Relaxed surfaces of NbSc (Pm-3m)

Miller indices refer to the conventional cell with roughly a = 3.5 Å. A slab's termination, or an adsorbate's site, needn't be the most stable one. Unless it was free, the lattice is the bulk crystal's, which may come from another functional.

A (110) slab (10 Nb and 10 Sc atoms), relaxed in r2SCAN with the first 4 atoms held:
20
Lattice="4.9303 0 0 0 6.9724 0 0 0 24.7605" pbc="T T F"
Nb 0 0 12.38
Sc 2.465 1.743 12.38
Nb 0 3.486 12.38
Sc 2.465 5.229 12.38
Sc 2.465 1.743 7.327
Sc 2.465 5.229 7.327
Nb 0 0 7.82
Nb 0 3.486 7.82
Nb 2.465 0 9.682
Nb 2.465 3.486 9.682
Sc 0 1.743 10.031
Sc 0 5.229 10.031
Sc 0 1.743 14.73
Sc 0 5.229 14.73
Nb 2.465 0 15.079
Nb 2.465 3.486 15.079
Nb 0 0 16.94
Nb 0 3.486 16.94
Sc 2.465 1.743 17.434
Sc 2.465 5.229 17.434

A (210) slab (28 Nb and 28 Sc atoms), relaxed in r2SCAN with the first 20 atoms held:
56
Lattice="8.5394 0 0 -2.8465 12.7299 0 0 0 25.8136" pbc="T T F"
Sc 4.27 0 11.348
Sc 5.693 3.182 11.348
Sc -1.423 6.365 11.348
Sc 0 9.547 11.348
Nb 2.846 2.546 12.127
Nb 4.27 5.728 12.127
Nb 5.693 8.911 12.127
Nb -1.423 12.093 12.127
Sc 0 1.909 12.907
Sc 1.423 5.092 12.907
Sc 2.846 8.274 12.907
Sc 4.27 11.457 12.907
Nb 5.693 1.273 13.686
Nb 7.116 4.455 13.686
Nb 0 7.638 13.686
Nb 1.423 10.82 13.686
Sc 2.846 0.636 14.466
Sc 4.27 3.819 14.466
Sc 5.693 7.001 14.466
Sc -1.423 10.184 14.466
Nb 0.783 0.053 7.502
Nb 2.219 1.927 7.518
Sc 0.656 5.496 7.724
Sc 3.154 11.983 8.055
Sc 7.522 2.405 8.192
Sc 1.453 9.06 8.446
Nb 0.171 12.079 8.774
Nb 4.44 1.707 9.04
Nb 6.22 5.06 8.978
Nb -0.973 7.515 9.027
Sc 5.987 10.752 9.638
Sc 3.027 4.345 9.703
Sc 4.337 7.594 9.751
Sc 1.333 1.39 10.073
Nb 0.026 4.277 10.203
Nb 1.343 6.843 10.323
Nb 7.012 0.4 10.386
Nb 3.108 10.334 10.534
Nb 5.432 12.58 15.279
Nb 4.374 9.784 15.427
Nb 1.504 3.342 15.49
Nb 2.821 5.906 15.61
Sc 1.514 8.793 15.74
Sc 7.049 2.589 16.062
Sc -0.181 5.839 16.11
Sc 2.554 12.162 16.175
Nb 3.818 2.669 16.787
Nb 5.166 5.123 16.835
Nb -1.591 8.477 16.774
Nb -0.17 10.836 17.038
Sc 1.393 1.124 17.367
Sc 3.865 7.778 17.621
Sc 5.386 10.931 17.757
Sc 2.191 4.689 18.09
Nb 0.628 8.258 18.296
Nb 2.064 10.13 18.311

A (310) slab (20 Nb and 20 Sc atoms), relaxed in r2SCAN with the first 12 atoms held:
40
Lattice="6.9724 0 0 0 11.0244 0 0 0 25.9244" pbc="T T F"
Sc 1.743 0 11.86
Sc 5.229 0 11.86
Nb 0 5.512 11.86
Nb 3.486 5.512 11.86
Sc 1.743 3.307 12.962
Sc 5.229 3.307 12.962
Nb 0 8.82 12.962
Nb 3.486 8.82 12.962
Nb 0 1.102 14.065
Nb 3.486 1.102 14.065
Sc 1.743 6.615 14.065
Sc 5.229 6.615 14.065
Sc 1.743 9.016 7.474
Sc 5.229 9.016 7.474
Sc 1.743 1.129 8.746
Sc 5.229 1.129 8.746
Nb 0 7.089 8.81
Nb 3.486 7.089 8.81
Sc 1.743 4.603 9.562
Sc 5.229 4.603 9.562
Nb 0 9.783 9.608
Nb 3.486 9.783 9.608
Nb 0 2.405 10.791
Nb 3.486 2.405 10.791
Sc 1.743 7.725 10.916
Sc 5.229 7.725 10.916
Sc 1.743 9.839 15.287
Sc 5.229 9.839 15.287
Nb 0 4.659 15.411
Nb 3.486 4.659 15.411
Sc 1.743 2.291 16.068
Sc 5.229 2.291 16.068
Nb 0 7.298 16.294
Nb 3.486 7.298 16.294
Nb 0 0.326 17.371
Nb 3.486 0.326 17.371
Sc 1.743 5.035 17.746
Sc 5.229 5.035 17.746
Nb 0 2.496 18.346
Nb 3.486 2.496 18.346

A (111) slab (12 Nb and 12 Sc atoms, net moment 1.3 μB), relaxed in r2SCAN with the first 10 atoms held:
24
Lattice="4.9303 0 0 0 8.5394 0 0 0 26.9766" pbc="T T F"
Nb 0 0 11.476
Nb 2.465 4.27 11.476
Sc 2.465 1.423 12.482
Sc 0 5.693 12.482
Nb 0 2.846 13.488
Nb 2.465 7.116 13.488
Sc 0 0 14.495
Sc 2.465 4.27 14.495
Nb 2.465 1.423 15.501
Nb 0 5.693 15.501
Nb 0 3.226 7.903
Sc 2.465 5.096 8.047
Sc 0 0.194 8.608
Nb 2.465 2.365 9.35
Nb 0 5.304 9.583
Sc 2.465 7.214 10.436
Sc 0 2.717 10.75
Sc 0 2.976 16.227
Sc 2.465 7.018 16.541
Nb 0 0.389 17.393
Nb 2.465 3.328 17.626
Sc 0 5.499 18.369
Sc 2.465 0.597 18.929
Nb 0 2.467 19.074
